Relaxed surfaces of Sm3Cu4Sn4 (Immm)

Miller indices refer to the conventional cell with roughly a = 4.5 Å, b = 7.0 Å, c = 14.8 Å. A slab's termination, or an adsorbate's site, needn't be the most stable one. Unless it was free, the lattice is the bulk crystal's, which may come from another functional.

A (011) slab (8 Cu, 6 Sm and 8 Sn atoms), relaxed in r2SCAN:
22
Lattice="4.5135 0 0 2.2567 8.2065 0 0 0 26.3902" pbc="T T F"
Sn 2.257 1.887 7.852
Sm 2.257 7.877 7.949
Cu 2.257 4.379 8.542
Sn 4.513 5.862 8.808
Cu 2.257 0.183 9.946
Sm 4.513 2.87 9.885
Cu 2.257 5.951 10.33
Sn 4.513 0.097 11.467
Sn 2.257 3.848 11.891
Cu 2.257 1.26 12.237
Sm 4.513 6.22 12.407
Sm 4.513 2.633 13.983
Cu 2.257 7.592 14.153
Sn 2.257 5.005 14.499
Sn 2.257 0.549 14.923
Cu 2.257 2.901 16.06
Cu 4.513 0.463 16.444
Sm 4.513 5.983 16.505
Sn 4.513 2.991 17.582
Cu 2.257 4.474 17.848
Sm 2.257 0.975 18.441
Sn 2.257 6.966 18.539

A (121) slab (16 Cu, 12 Sm and 16 Sn atoms), relaxed in r2SCAN:
44
Lattice="8.5112 0 0 -3.2724 10.123 0 0 0 25.2199" pbc="T T F"
Sn 5.771 1.459 8.053
Sn 1.665 2.744 8.117
Cu 1.938 9.106 8.185
Sm 0.754 5.782 8.437
Sn 3.709 7.267 8.407
Sm -3.211 10.086 8.41
Cu 6.218 6.793 8.843
Sm 4.359 4.123 8.932
Cu -0.745 2.92 9.012
Sn -0.466 8.601 9.154
Cu 3.434 1.152 9.285
Cu 6.088 2.27 10.641
Sn -1.564 4.877 10.623
Sn 2.795 6.137 10.923
Sm 2.07 9.326 11.008
Cu 2.147 0.062 11.166
Cu 0.233 6.762 11.216
Sm 1.259 3.411 11.266
Sn 8.134 0.759 11.42
Sm 5.568 7.639 11.562
Sn 3.917 1.85 11.994
Cu 4.614 4.505 12.024
Cu -1.024 5.711 13.196
Sn -0.326 8.367 13.226
Sm 6.534 2.577 13.658
Sn 3.968 9.457 13.8
Cu 3.358 3.454 14.004
Sm 2.331 6.805 13.954
Cu 4.716 0.031 14.054
Sm 1.52 0.891 14.212
Sn 0.796 4.08 14.297
Sn 5.154 5.339 14.597
Cu -2.497 7.947 14.579
Cu 0.157 9.064 15.935
Sn 4.056 1.616 16.066
Cu 4.335 7.297 16.208
Sm -0.768 6.094 16.288
Cu 5.884 3.424 16.377
Sm 6.801 0.13 16.809
Sn -0.119 2.95 16.813
Sm 2.836 4.434 16.783
Cu 1.652 1.11 17.035
Sn 1.925 7.473 17.103
Sn -2.181 8.757 17.167

A (114) slab (16 Cu, 12 Sm and 16 Sn atoms), relaxed in r2SCAN:
44
Lattice="8.2949 0 0 0.7644 10.6113 0 0 0 25.3204" pbc="T T F"
Sn 1.188 8.322 7.906
Sn 8.445 2.096 8.348
Sm 1.411 4.992 8.648
Cu 4.891 5.422 8.663
Sm 6.594 8.197 8.712
Sm 2.589 0.162 8.797
Sn 4.034 2.942 8.786
Cu 6.57 3.713 8.908
Cu 5.892 1.224 9.129
Sn 3.589 7.546 9.107
Cu 8.728 10.359 9.469
Cu 1.954 2.657 10.521
Sn 7.099 5.726 10.495
Sn 6.692 10.119 11.149
Cu 4.097 1.545 11.263
Sm 4.126 5.165 11.346
Sm 1.197 7.974 11.321
Cu 4.249 8.934 11.276
Sm 7.239 2.386 11.435
Sn 1.684 0.267 11.76
Sn 1.134 4.753 11.894
Cu 6.347 7.706 12.08
Cu 7.787 0.002 13.24
Sn 4.705 2.956 13.426
Sn 4.155 7.442 13.56
Sm 6.894 5.323 13.886
Sm 1.713 2.544 13.974
Cu 2.354 9.386 14.045
Sm 5.407 10.346 14
Cu 1.742 6.164 14.058
Sn 8.206 8.2 14.172
Sn 7.035 1.983 14.825
Cu 3.885 5.052 14.799
Cu 6.17 7.961 15.852
Sn 2.25 0.162 16.213
Cu 8.241 6.485 16.191
Cu 7.564 3.996 16.412
Sn 1.805 4.766 16.535
Sm 3.25 7.547 16.523
Sm 8.305 10.123 16.609
Cu 0.948 2.286 16.658
Sm 4.428 2.717 16.672
Sn 5.689 5.612 16.972
Sn 5.415 9.998 17.414

A (001) slab (8 Cu, 6 Sm and 8 Sn atoms), relaxed in r2SCAN with the first 8 atoms held:
22
Lattice="4.5135 0 0 0 6.9594 0 0 0 28.3489" pbc="T T F"
Sm 0 3.48 11.211
Sm 0 0 13.187
Sn 2.257 2.08 13.187
Sn 2.257 4.879 13.187
Sm 0 3.48 15.162
Cu 2.257 1.28 15.695
Cu 2.257 5.68 15.695
Sn 0 0 16.404
Sm 2.257 0 7.885
Cu 0 2.145 8.495
Cu 0 4.814 8.495
Sn 2.257 3.48 8.661
Sn 0 0 10.034
Cu 2.257 1.32 10.643
Cu 2.257 5.639 10.643
Sn 2.257 3.48 17.393
Cu 0 2.207 18.148
Cu 0 4.752 18.148
Sm 2.257 0 18.687
Sm 2.257 3.48 20.623
Sn 0 1.391 20.652
Sn 0 5.569 20.652
